Relaxed structures from a DFT study of an O vacancy holding one H in amorphous In-Ga-Zn oxide (In:Ga:Zn = 2:3:1)

They can include metastable forms and reference structures, such as a clean host or a free molecule. Learned potentials proposed many of the starting structures, and made any amorphous part.

A periodic cell (Ga36HIn24O101Zn12, charge +1), relaxed in r2SCAN:
174
Lattice="12.9451 0 0 0 12.9451 0 0 0 12.9451" pbc="T T T"
Ga 3.474 9.26 0.043
In 12.912 3.501 0.241
O 0.294 1.355 0.296
O 10.253 9.18 0.295
O 11.946 5.363 0.438
In 2.842 5.811 0.429
O 5.696 0.204 0.457
Zn 5.011 3.446 0.552
O 6.941 3.445 0.559
O 0.708 11.623 0.559
In 7.773 0.274 0.671
Ga 12.716 7 0.733
O 6.485 6.319 0.776
O 9.233 1.856 0.914
O 1.714 4.119 1.109
O 0.025 9.268 1.391
In 1.903 0.733 1.48
O 6.837 9.28 1.488
O 3.893 2.191 1.601
O 1.456 6.976 1.571
In 8.05 7.577 1.623
In 11.069 1.157 1.785
O 4.174 4.876 1.774
O 8.903 5.383 1.899
O 3.105 9.498 1.885
Ga 10.921 8.979 2.005
O 8.436 11.775 2.023
Ga 7.873 2.849 2.072
O 11.808 3.074 2.052
O 11.617 7.243 2.228
Ga 12.84 11.231 2.23
In 10.937 5.138 2.351
In 5.146 0.651 2.463
Ga 2.869 3.563 2.468
Ga 1.484 8.741 2.528
O 11.094 10.758 2.504
O 7.117 1.276 2.567
Ga 7.141 10.622 2.693
O 12.754 0.092 2.77
Zn 5.52 5.864 2.764
O 3.144 12.597 2.81
O 9.366 8.493 2.927
Ga 3.76 10.82 3.013
O 5.501 11.436 3.041
O 1.817 2.098 3.229
O 6.505 4.154 3.422
Zn 0.957 5.963 3.394
O 1.014 10.399 3.429
O 8.986 3.406 3.487
Zn 0.093 3.034 3.632
O 7.182 6.738 3.615
Ga 8.213 5.16 3.734
O 10.383 0.783 3.759
In 9.691 11.734 3.762
O 2.302 4.654 3.933
O 12.366 4.873 3.909
O 1.224 7.757 4.074
O 8.153 10.445 4.256
O 4.868 1.607 4.426
O 4.565 6.502 4.44
O 9.815 5.965 4.485
Ga 12.315 0.195 4.642
Ga 9.667 7.832 4.59
O 3.285 10.279 4.748
In 2.779 0.886 4.762
Ga 5.687 3.255 4.764
In 9.086 1.968 4.994
O 11.186 8.777 5.135
Ga 1.524 10.812 5.142
O 12.591 1.931 5.185
Ga 3.384 5.379 5.211
Ga 0.004 8.198 5.346
O 11.264 11.75 5.262
O 1.12 12.578 5.319
O 5.883 9.159 5.446
O 7.996 0.248 5.463
In 6.164 7.117 5.596
In 11.29 5 5.8
O 4.493 4.063 5.917
Ga 7.536 9.929 5.874
O 6.987 2.693 5.993
O 8.394 8.1 5.963
Ga 4.665 10.564 5.97
O 4.02 12.546 6.024
In 5.95 0.6 6.139
O 10.101 3.319 6.188
O 12.654 6.661 6.228
O 0.655 9.684 6.348
O 7.531 5.493 6.45
O 6.355 11.387 6.428
O 2.364 1.992 6.644
Ga 0.542 2.373 6.727
In 11.32 10.279 6.689
O 2.577 5.946 6.791
O 0.129 4.143 6.866
O 9 10.647 7.054
Ga 8.479 12.493 7.122
Ga 0.847 5.758 7.345
Ga 8.645 6.722 7.28
O 9.948 0.584 7.406
Ga 7.055 3.936 7.393
Zn 3.742 3.197 7.517
O 10.32 6.048 7.471
Zn 3.114 0.328 7.696
O 5.528 7.164 7.706
O 4.235 10.205 7.747
O 4.927 1.567 7.788
In 10.167 2.558 8.096
Zn 3.744 6.74 8.091
O 12.804 1.496 8.181
H 5.839 4.359 8.315
O 11.054 8.777 8.277
Zn 5.804 11.179 8.366
O 2.046 11.868 8.404
O 7.151 12.857 8.395
In 2.316 9.832 8.483
O 11.838 11.351 8.517
O 8.2 3.109 8.625
Ga 11.364 6.915 8.722
Zn 0.384 12.631 8.7
O 8.261 7.617 8.814
O 0.225 6.452 8.939
In 9.005 9.579 9.001
Zn 10.556 12.72 9.08
O 11.309 3.962 9.168
O 3.521 4.445 9.188
O 2.959 7.976 9.285
In 6.294 7.988 9.448
O 6.981 10.092 9.384
Ga 5.013 1.326 9.614
O 0.61 9.306 9.583
O 3.173 1.423 9.659
Ga 11.873 9.922 9.766
O 10.562 1.42 10.011
O 9.436 11.497 10.037
In 12.45 2.392 10.065
Ga 5.099 4.471 10.277
Ga 7.786 2.739 10.392
O 5.915 2.795 10.38
In 7.515 12.274 10.388
O 10.742 6.426 10.465
In 1.289 7.571 10.534
O 5.359 12.677 10.504
O 0.432 0.394 10.673
Ga 10.551 4.612 10.719
O 5.937 6.027 10.67
O 10.3 9.203 10.663
Ga 2.48 4.317 10.766
Ga 2.09 1.178 11.079
O 1.314 2.949 11.103
O 8.788 4.113 11.178
O 8.08 1.184 11.333
O 1.739 5.804 11.528
O 6.361 8.502 11.466
O 12.16 10.88 11.491
O 11.367 3.236 11.781
Zn 9.988 1.658 11.921
O 4.03 4.25 11.871
Ga 10.446 7.765 11.855
O 1.944 9.179 12.007
O 12.471 7.94 12.068
In 9.971 10.921 12.139
Ga 5.67 7.033 12.249
Ga 4.555 12.41 12.205
O 7.873 11.429 12.296
Ga 12.662 12.679 12.29
O 2.922 0.317 12.454
O 4.628 10.604 12.547
Ga 0.326 9.801 12.569
Zn 6.557 10.003 12.643
O 8.989 6.953 12.654
O 3.999 7.488 12.834
O 10.854 12.881 12.811
In 8.06 5.098 12.871

A periodic cell (Ga36HIn24O101Zn12, charge +1), relaxed in HSE06:
174
Lattice="12.9451 0 0 0 12.9451 0 0 0 12.9451" pbc="T T T"
Ga 3.473 9.253 0.031
In 12.916 3.475 0.25
O 0.396 1.355 0.276
O 10.273 9.204 0.275
In 2.834 5.81 0.421
O 5.696 0.172 0.479
O 11.984 5.345 0.45
O 0.689 11.596 0.547
Zn 5.011 3.465 0.563
O 6.944 3.465 0.575
In 7.763 0.253 0.689
Ga 12.723 7.001 0.725
O 6.502 6.323 0.76
O 9.211 1.828 0.917
O 1.724 4.105 1.093
O 0.024 9.241 1.374
In 1.999 0.806 1.461
O 6.852 9.29 1.482
O 3.894 2.195 1.616
O 1.46 6.968 1.557
In 8.034 7.578 1.627
In 11.015 1.145 1.821
O 4.165 4.889 1.772
O 8.921 5.347 1.899
O 3.115 9.495 1.873
O 11.796 3.042 2.033
Ga 10.919 8.968 1.985
O 8.437 11.774 2.036
Ga 7.871 2.834 2.067
O 11.607 7.232 2.205
Ga 12.843 11.25 2.22
In 10.949 5.138 2.324
In 5.149 0.641 2.478
Ga 2.865 3.588 2.475
Ga 1.485 8.745 2.499
O 11.115 10.728 2.522
O 7.099 1.272 2.555
Ga 7.135 10.626 2.695
O 12.695 0.095 2.77
Zn 5.51 5.86 2.791
O 3.151 12.609 2.803
O 9.366 8.479 2.908
Ga 3.745 10.822 3.012
O 5.489 11.427 3.034
O 1.831 2.11 3.24
O 6.488 4.162 3.445
Zn 0.942 5.969 3.402
O 1.056 10.427 3.377
O 8.951 3.381 3.498
Zn 0.074 3.007 3.622
O 7.191 6.733 3.603
Ga 8.211 5.147 3.718
O 10.331 0.766 3.775
In 9.709 11.701 3.753
O 2.313 4.688 3.93
O 12.347 4.854 3.887
O 1.186 7.778 4.041
O 8.151 10.451 4.254
O 4.868 1.601 4.433
O 9.797 5.954 4.492
O 4.583 6.499 4.477
Ga 12.312 0.182 4.646
Ga 9.641 7.819 4.575
In 2.773 0.882 4.766
Ga 5.678 3.253 4.78
O 3.282 10.29 4.752
In 9.071 1.965 5.01
O 11.145 8.762 5.141
Ga 1.508 10.798 5.114
O 12.591 1.914 5.186
Ga 3.384 5.386 5.228
Ga 12.908 8.196 5.314
O 11.25 11.75 5.268
O 1.121 12.566 5.293
O 7.958 0.28 5.499
O 5.878 9.167 5.463
In 6.181 7.133 5.604
In 11.284 4.991 5.787
O 4.461 4.044 5.915
Ga 7.529 9.942 5.871
O 6.97 2.711 6.011
O 8.374 8.096 5.951
Ga 4.655 10.57 5.983
O 4.011 12.552 6.023
In 5.93 0.602 6.144
O 10.11 3.305 6.191
O 12.664 6.637 6.17
O 0.58 9.697 6.278
O 6.345 11.393 6.425
O 7.519 5.512 6.476
O 2.354 1.979 6.642
Ga 0.536 2.371 6.727
In 11.332 10.272 6.68
O 2.573 5.978 6.797
O 0.133 4.144 6.855
O 8.986 10.65 7.055
Ga 8.465 12.492 7.127
Ga 0.837 5.767 7.324
Ga 8.659 6.729 7.269
O 9.921 0.596 7.418
Ga 7.048 3.95 7.403
Zn 3.742 3.179 7.528
O 10.335 6.062 7.453
Zn 3.114 0.328 7.701
O 5.539 7.203 7.716
O 4.926 1.543 7.804
O 4.237 10.228 7.763
In 10.147 2.562 8.103
Zn 3.739 6.835 8.056
O 12.822 1.497 8.189
H 5.812 4.361 8.304
O 11.057 8.786 8.274
Zn 5.842 11.158 8.368
O 2.057 11.877 8.449
O 7.156 12.829 8.416
O 11.838 11.351 8.509
O 8.2 3.14 8.638
In 2.382 9.88 8.621
Ga 11.351 6.923 8.725
Zn 0.383 12.627 8.719
O 8.296 7.619 8.807
O 0.216 6.473 8.912
In 9.015 9.587 8.995
Zn 10.555 12.721 9.071
O 11.298 3.947 9.172
O 3.518 4.408 9.202
O 2.963 7.998 9.323
O 7.002 10.061 9.387
In 6.343 7.963 9.457
Ga 5.015 1.325 9.633
O 0.616 9.309 9.584
O 3.183 1.408 9.684
Ga 11.878 9.927 9.758
O 10.572 1.422 10.005
O 9.44 11.498 10.042
In 12.447 2.389 10.058
Ga 5.085 4.467 10.282
O 5.919 2.803 10.373
Ga 7.785 2.76 10.4
In 7.536 12.295 10.399
O 10.741 6.42 10.464
In 1.273 7.567 10.527
O 5.387 12.688 10.526
O 10.305 9.202 10.65
O 0.431 0.397 10.684
Ga 10.555 4.606 10.722
O 5.927 6.018 10.667
Ga 2.477 4.311 10.766
Ga 2.082 1.181 11.092
O 1.308 2.95 11.079
O 8.795 4.121 11.198
O 8.091 1.202 11.321
O 1.756 5.813 11.511
O 6.377 8.48 11.464
O 12.157 10.882 11.48
O 11.381 3.232 11.78
Ga 10.447 7.775 11.85
Zn 9.995 1.651 11.92
O 4.024 4.249 11.876
O 1.939 9.18 12.002
O 12.468 7.927 12.058
In 9.991 10.931 12.119
Ga 5.665 7.025 12.243
Ga 4.57 12.397 12.205
O 7.895 11.438 12.294
Ga 12.683 12.692 12.309
O 2.947 0.315 12.446
O 4.629 10.586 12.511
Ga 0.32 9.805 12.564
Zn 6.569 9.996 12.628
O 9.02 6.951 12.688
O 4.001 7.481 12.836
O 10.882 12.898 12.829
In 8.074 5.106 12.885

A periodic cell (Ga36HIn24O101Zn12, net moment 1 μB), relaxed in r2SCAN:
174
Lattice="12.9451 0 0 0 12.9451 0 0 0 12.9451" pbc="T T T"
Ga 3.478 9.224 0.051
In 0.022 3.477 0.199
In 2.839 5.705 0.346
O 10.25 9.202 0.283
O 5.721 0.189 0.441
O 0.254 1.301 0.381
O 11.993 5.35 0.375
O 0.705 11.583 0.529
In 7.813 0.277 0.618
Zn 4.994 3.394 0.582
O 6.926 3.476 0.562
Ga 12.742 6.983 0.702
O 9.297 1.841 0.845
O 6.488 6.44 0.905
O 1.634 4.183 1.282
O 0.047 9.257 1.408
O 6.886 9.309 1.444
In 1.913 0.74 1.53
O 1.486 6.973 1.538
O 3.872 2.164 1.646
In 8.15 7.625 1.584
In 11.144 1.119 1.739
O 4.164 4.845 1.766
O 8.926 5.345 1.795
Ga 7.994 2.822 1.94
O 3.131 9.461 1.901
O 11.816 3.059 2.019
Ga 10.972 8.986 1.972
O 8.465 11.78 1.991
O 11.595 7.225 2.156
Ga 12.896 11.188 2.228
In 10.961 5.102 2.26
In 5.185 0.654 2.463
O 7.151 1.299 2.496
Ga 2.875 3.57 2.532
O 11.134 10.761 2.495
Ga 1.502 8.676 2.552
Ga 7.157 10.649 2.648
Zn 5.526 5.865 2.675
O 12.82 0.036 2.781
O 3.163 12.582 2.84
O 9.429 8.547 2.943
Ga 3.773 10.805 3.016
O 5.512 11.43 3.02
O 1.816 2.096 3.274
Zn 1.01 5.886 3.317
O 8.996 3.382 3.416
O 1.079 10.353 3.436
O 6.495 4.26 3.511
O 7.276 6.776 3.496
Zn 0.056 3.031 3.645
Ga 8.249 5.139 3.601
O 10.396 0.745 3.702
In 9.697 11.708 3.734
O 12.36 4.894 3.853
O 2.359 4.658 4.004
O 1.231 7.676 4.1
O 8.096 10.472 4.254
O 4.901 1.621 4.433
O 9.809 5.947 4.444
O 4.574 6.502 4.434
Ga 12.357 0.115 4.633
Ga 9.785 7.811 4.567
In 2.796 0.867 4.768
Ga 5.678 3.3 4.803
O 3.37 10.233 4.773
In 9.128 1.969 4.946
O 12.583 1.845 5.143
O 11.322 8.687 5.189
Ga 1.584 10.743 5.151
O 11.268 11.691 5.244
Ga 3.388 5.416 5.308
In 6.318 7.109 5.306
O 1.157 12.502 5.329
O 8.003 0.277 5.441
Ga 0.126 8.036 5.509
In 11.294 5.043 5.776
O 5.919 9.045 5.795
O 8.47 8.136 5.875
Ga 7.576 9.934 5.909
O 6.999 2.733 6.006
O 4.482 4.067 5.981
Ga 4.691 10.572 6.044
O 4.049 12.53 6.038
O 10.065 3.36 6.146
In 5.969 0.651 6.159
O 0.818 9.602 6.418
O 6.364 11.401 6.412
O 7.362 5.662 6.547
O 12.698 6.568 6.466
O 2.364 1.964 6.618
O 0.046 4.064 6.625
Ga 0.533 2.322 6.687
In 11.325 10.246 6.69
O 2.572 5.875 6.924
O 8.995 10.675 7.063
Ga 8.513 12.538 7.098
Ga 8.572 6.853 7.293
O 9.987 0.603 7.366
Ga 7.045 3.964 7.412
O 10.216 6.139 7.45
Zn 3.633 3.256 7.594
Zn 3.119 0.359 7.68
Ga 0.847 5.382 7.657
O 4.854 1.563 7.816
O 4.306 10.187 7.852
O 12.792 1.447 8.131
In 10.216 2.587 8.057
O 7.164 0.018 8.339
H 5.878 4.353 8.333
O 11.006 8.809 8.28
In 2.272 9.829 8.394
Zn 5.769 11.415 8.377
O 2.109 11.89 8.422
Zn 3.594 6.462 8.454
O 11.884 11.359 8.487
O 8.249 3.139 8.599
O 7.891 7.866 8.647
Ga 11.379 6.929 8.653
Zn 0.439 12.648 8.773
O 1.353 3.984 8.931
O 0.193 6.537 9.016
In 8.937 9.646 9.038
O 11.283 4.093 9.062
Zn 10.653 12.789 9.057
O 3.869 4.675 9.279
O 3.02 8.027 9.303
In 5.917 8.431 9.364
O 6.935 10.333 9.467
O 0.623 9.336 9.576
Ga 4.986 1.39 9.652
Ga 11.867 9.936 9.742
O 3.179 1.633 9.781
O 10.725 1.513 9.932
In 12.683 2.665 9.871
O 9.472 11.568 9.988
O 5.981 2.769 10.418
Ga 7.85 2.764 10.359
O 10.665 6.478 10.414
In 7.546 12.349 10.358
Ga 2.328 4.296 10.493
O 5.345 12.704 10.48
Ga 5.148 4.416 10.615
In 1.267 7.598 10.556
O 0.513 0.412 10.683
Ga 10.581 4.65 10.68
O 10.259 9.241 10.653
Ga 2.112 1.25 11.191
O 8.87 4.07 11.205
O 6.287 5.681 11.201
O 8.174 1.203 11.293
O 1.337 2.95 11.396
O 6.301 8.517 11.421
O 1.798 5.809 11.453
O 12.168 10.872 11.46
O 11.476 3.289 11.666
Zn 10.118 1.719 11.817
Ga 10.43 7.784 11.827
O 3.893 4.126 11.946
O 1.944 9.168 12.02
O 12.456 7.961 12.062
In 9.992 10.95 12.112
Ga 4.559 12.399 12.202
Ga 5.709 7.072 12.319
O 7.891 11.445 12.257
Ga 12.697 12.684 12.251
O 2.934 0.294 12.512
O 4.62 10.588 12.539
O 8.954 6.996 12.615
Ga 0.329 9.811 12.572
Zn 6.566 10.026 12.602
In 7.919 5.166 12.73
O 3.99 7.45 12.805
O 10.88 12.883 12.755

A periodic cell (Ga36HIn24O101Zn12, net moment 1 μB), relaxed in HSE06:
174
Lattice="12.9451 0 0 0 12.9451 0 0 0 12.9451" pbc="T T T"
Ga 3.473 9.223 0.036
In 0.024 3.452 0.189
In 2.828 5.701 0.336
O 10.263 9.228 0.268
O 0.321 1.298 0.376
O 12.022 5.331 0.371
O 5.724 0.149 0.463
O 0.701 11.561 0.521
In 7.807 0.259 0.64
Zn 4.994 3.414 0.591
O 6.931 3.496 0.579
Ga 12.749 6.974 0.683
O 9.282 1.812 0.849
O 6.5 6.436 0.933
O 1.643 4.16 1.253
O 0.047 9.241 1.394
In 1.977 0.789 1.511
O 1.484 6.963 1.524
O 6.896 9.32 1.473
In 8.138 7.633 1.605
O 3.879 2.17 1.659
In 11.113 1.108 1.757
O 4.152 4.857 1.765
O 8.945 5.306 1.803
Ga 7.998 2.81 1.936
O 3.135 9.464 1.885
O 11.808 3.033 1.995
Ga 10.976 8.972 1.953
O 8.464 11.781 2.012
O 11.591 7.21 2.122
In 10.976 5.094 2.223
Ga 12.902 11.195 2.215
In 5.186 0.651 2.47
O 7.133 1.299 2.478
Ga 2.869 3.587 2.527
Ga 1.503 8.677 2.524
O 11.153 10.732 2.506
Zn 5.519 5.858 2.696
Ga 7.155 10.662 2.673
O 12.774 0.034 2.773
O 3.169 12.59 2.82
O 9.444 8.529 2.938
Ga 3.763 10.809 3.004
O 5.504 11.428 3.026
O 1.827 2.1 3.271
Zn 0.99 5.896 3.329
O 8.964 3.355 3.433
O 1.103 10.365 3.401
O 6.491 4.277 3.538
O 7.296 6.771 3.509
Zn 0.044 3.01 3.629
Ga 8.258 5.127 3.598
O 10.36 0.728 3.707
In 9.727 11.678 3.723
O 12.34 4.875 3.826
O 2.359 4.68 3.99
O 1.21 7.695 4.072
O 8.116 10.479 4.261
O 4.905 1.623 4.43
O 9.795 5.94 4.469
O 4.586 6.502 4.459
Ga 12.368 0.1 4.629
Ga 9.775 7.803 4.571
In 2.795 0.868 4.753
Ga 5.678 3.298 4.812
O 3.367 10.238 4.758
In 9.129 1.958 4.959
O 12.587 1.828 5.136
Ga 1.58 10.73 5.126
O 11.303 8.68 5.198
Ga 3.385 5.417 5.306
In 6.33 7.118 5.303
O 11.273 11.689 5.25
O 1.169 12.492 5.298
O 7.968 0.311 5.472
Ga 0.109 8.037 5.486
In 11.291 5.03 5.763
O 5.928 9.049 5.781
O 8.464 8.138 5.879
Ga 7.578 9.943 5.908
O 6.978 2.75 6.028
O 4.458 4.053 5.969
Ga 4.689 10.572 6.024
O 4.05 12.538 6.002
O 10.068 3.347 6.149
In 5.951 0.65 6.156
O 12.717 6.538 6.397
O 0.772 9.613 6.378
O 6.356 11.4 6.404
O 2.355 1.948 6.603
O 0.027 4.049 6.624
O 7.327 5.698 6.601
Ga 0.525 2.313 6.683
In 11.373 10.242 6.687
O 2.561 5.875 6.912
O 8.983 10.686 7.066
Ga 8.493 12.542 7.104
Ga 8.587 6.86 7.293
O 9.952 0.628 7.373
Ga 7.021 3.981 7.424
O 10.232 6.155 7.441
Zn 3.118 0.331 7.646
Zn 3.646 3.219 7.576
Ga 0.828 5.39 7.63
O 4.846 1.526 7.824
O 4.28 10.218 7.813
O 12.821 1.446 8.143
In 10.175 2.605 8.068
H 5.819 4.335 8.322
O 11.016 8.826 8.279
In 2.306 9.844 8.444
Zn 5.796 11.351 8.369
O 2.113 11.888 8.434
O 7.156 12.928 8.358
Zn 3.557 6.455 8.454
O 11.885 11.365 8.484
O 8.23 3.18 8.617
Ga 11.351 6.938 8.678
O 7.974 7.866 8.68
Zn 0.447 12.647 8.801
O 1.321 4.016 8.928
O 0.173 6.564 8.978
In 8.971 9.679 9.024
Zn 10.65 12.801 9.035
O 11.252 4.094 9.07
O 3.853 4.686 9.298
O 2.996 8.022 9.292
In 6.05 8.369 9.456
O 6.963 10.309 9.49
O 0.631 9.349 9.574
Ga 4.982 1.387 9.663
Ga 11.877 9.948 9.741
O 3.189 1.662 9.8
In 12.669 2.686 9.849
O 10.735 1.525 9.914
O 9.479 11.584 9.995
O 5.971 2.783 10.414
Ga 7.835 2.787 10.374
O 10.657 6.478 10.43
In 7.552 12.357 10.366
Ga 2.308 4.309 10.478
In 1.254 7.599 10.533
O 5.36 12.718 10.503
Ga 5.129 4.423 10.629
O 10.266 9.249 10.644
O 0.527 0.402 10.699
Ga 10.57 4.647 10.693
Ga 2.108 1.264 11.191
O 8.857 4.089 11.22
O 6.27 5.687 11.222
O 8.18 1.218 11.272
O 1.319 2.961 11.37
O 1.807 5.828 11.438
O 6.362 8.497 11.494
O 12.169 10.874 11.456
O 11.47 3.286 11.664
Zn 10.122 1.704 11.802
Ga 10.421 7.801 11.83
O 3.889 4.135 11.962
O 1.938 9.16 12.013
O 12.45 7.955 12.052
In 10.011 10.964 12.095
Ga 4.565 12.393 12.203
O 7.915 11.461 12.26
Ga 12.722 12.688 12.268
Ga 5.706 7.063 12.359
O 2.954 0.309 12.502
O 4.62 10.578 12.516
Ga 0.325 9.805 12.563
Zn 6.578 10.043 12.635
O 8.976 6.995 12.662
In 7.925 5.177 12.751
O 3.991 7.448 12.816
O 10.907 12.893 12.767

A periodic cell (Ga36HIn24O101Zn12, charge -1), relaxed in r2SCAN:
174
Lattice="12.9451 0 0 0 12.9451 0 0 0 12.9451" pbc="T T T"
Ga 3.477 9.22 0.031
In 0.041 3.487 0.198
In 2.844 5.714 0.346
O 10.218 9.205 0.293
O 5.709 0.193 0.446
O 0.267 1.318 0.376
O 11.997 5.352 0.376
O 0.702 11.599 0.521
In 7.801 0.293 0.598
Zn 4.992 3.412 0.594
O 6.922 3.461 0.581
Ga 12.746 6.986 0.692
O 9.286 1.86 0.851
O 6.492 6.423 0.934
O 1.636 4.198 1.302
O 0.032 9.275 1.391
O 6.888 9.304 1.438
In 1.924 0.762 1.525
O 1.488 6.989 1.527
In 8.143 7.616 1.6
In 11.126 1.139 1.746
O 3.869 2.179 1.656
O 4.162 4.86 1.786
O 8.929 5.318 1.817
O 3.125 9.476 1.879
Ga 7.984 2.826 1.974
O 11.821 3.068 2.019
Ga 10.967 8.991 1.969
O 8.467 11.794 1.974
O 11.601 7.233 2.149
Ga 12.881 11.211 2.212
In 10.97 5.113 2.263
In 5.183 0.66 2.467
O 7.152 1.288 2.498
Ga 1.493 8.703 2.525
O 11.123 10.769 2.493
Ga 2.881 3.59 2.551
Ga 7.157 10.657 2.625
Zn 5.535 5.86 2.704
O 12.801 0.057 2.773
O 3.163 12.596 2.827
O 9.431 8.538 2.946
Ga 3.768 10.819 2.99
O 5.511 11.432 3.005
O 1.82 2.11 3.281
Zn 1.035 5.909 3.332
O 1.064 10.378 3.415
O 8.998 3.369 3.45
O 6.51 4.237 3.504
O 7.287 6.762 3.531
Zn 0.063 3.04 3.643
Ga 8.263 5.131 3.63
O 10.393 0.759 3.715
In 9.689 11.724 3.731
O 12.382 4.905 3.842
O 2.371 4.674 4.03
O 1.237 7.713 4.075
O 8.101 10.474 4.23
O 4.912 1.618 4.433
O 9.835 5.943 4.448
O 4.59 6.488 4.451
Ga 12.345 0.138 4.63
Ga 9.78 7.806 4.571
O 3.345 10.252 4.736
In 2.799 0.893 4.78
Ga 5.696 3.286 4.808
In 9.127 1.968 4.988
O 12.586 1.867 5.149
Ga 1.569 10.772 5.131
O 11.31 8.689 5.189
O 11.264 11.704 5.242
Ga 3.407 5.415 5.349
O 1.149 12.531 5.31
O 7.998 0.265 5.443
In 6.316 7.1 5.351
Ga 0.129 8.068 5.485
O 5.909 9.062 5.713
In 11.349 5.05 5.778
O 8.46 8.129 5.88
Ga 7.56 9.94 5.879
O 7.02 2.72 6.011
O 4.506 4.049 5.983
Ga 4.662 10.579 6.005
O 4.032 12.552 6.024
In 5.958 0.636 6.184
O 10.102 3.363 6.156
O 12.791 6.574 6.413
O 0.773 9.645 6.391
O 6.343 11.391 6.392
O 7.413 5.623 6.526
O 2.371 1.985 6.635
O 0.1 4.097 6.63
Ga 0.544 2.349 6.693
In 11.326 10.253 6.689
O 2.678 5.875 6.996
O 8.982 10.665 7.045
Ga 8.498 12.519 7.102
Ga 8.622 6.817 7.271
O 9.957 0.609 7.373
Ga 7.051 3.952 7.42
O 10.283 6.139 7.406
Zn 3.638 3.306 7.63
Zn 3.109 0.363 7.696
Ga 0.92 5.437 7.655
O 4.862 1.579 7.815
O 4.213 10.225 7.77
O 12.762 1.479 8.125
In 10.227 2.588 8.067
H 5.883 4.341 8.333
O 10.997 8.816 8.28
O 7.134 12.906 8.335
Zn 3.897 6.629 8.424
In 2.219 9.832 8.391
Zn 5.761 11.248 8.361
O 2.052 11.9 8.392
O 11.845 11.38 8.487
O 8.251 3.124 8.612
Ga 11.351 6.934 8.682
O 8.054 7.758 8.706
Zn 0.4 12.671 8.769
O 1.344 4.003 8.937
O 0.15 6.525 9.009
In 8.929 9.621 9.029
O 11.268 4.098 9.076
Zn 10.612 12.798 9.073
O 2.819 8.003 9.2
O 3.869 4.665 9.304
In 6.009 8.114 9.335
O 6.929 10.219 9.452
Ga 4.99 1.365 9.643
O 0.572 9.388 9.627
O 3.172 1.564 9.754
Ga 11.822 9.961 9.752
O 10.718 1.519 9.945
In 12.694 2.692 9.872
O 9.452 11.556 9.989
In 7.509 12.293 10.344
O 5.973 2.748 10.43
Ga 7.842 2.735 10.369
O 10.642 6.472 10.429
Ga 2.328 4.342 10.48
In 1.236 7.597 10.52
O 5.341 12.69 10.495
Ga 5.145 4.406 10.623
O 0.498 0.429 10.684
Ga 10.573 4.643 10.697
O 10.245 9.242 10.666
Ga 2.11 1.249 11.183
O 8.876 4.029 11.23
O 6.311 5.64 11.237
O 8.163 1.165 11.291
O 1.367 2.963 11.39
O 6.382 8.456 11.418
O 1.769 5.819 11.474
O 12.13 10.899 11.482
O 11.491 3.292 11.672
Zn 10.11 1.728 11.823
Ga 10.416 7.787 11.838
O 3.906 4.149 11.979
O 1.933 9.161 12.024
O 12.433 7.967 12.063
In 9.971 10.957 12.125
Ga 4.557 12.389 12.206
Ga 5.731 7.058 12.336
O 7.873 11.435 12.258
Ga 12.685 12.702 12.254
O 2.935 0.296 12.509
O 4.631 10.575 12.527
Ga 0.32 9.82 12.55
Zn 6.576 9.979 12.567
O 8.976 6.963 12.651
In 7.925 5.141 12.751
O 4.008 7.45 12.8
O 10.87 12.905 12.772
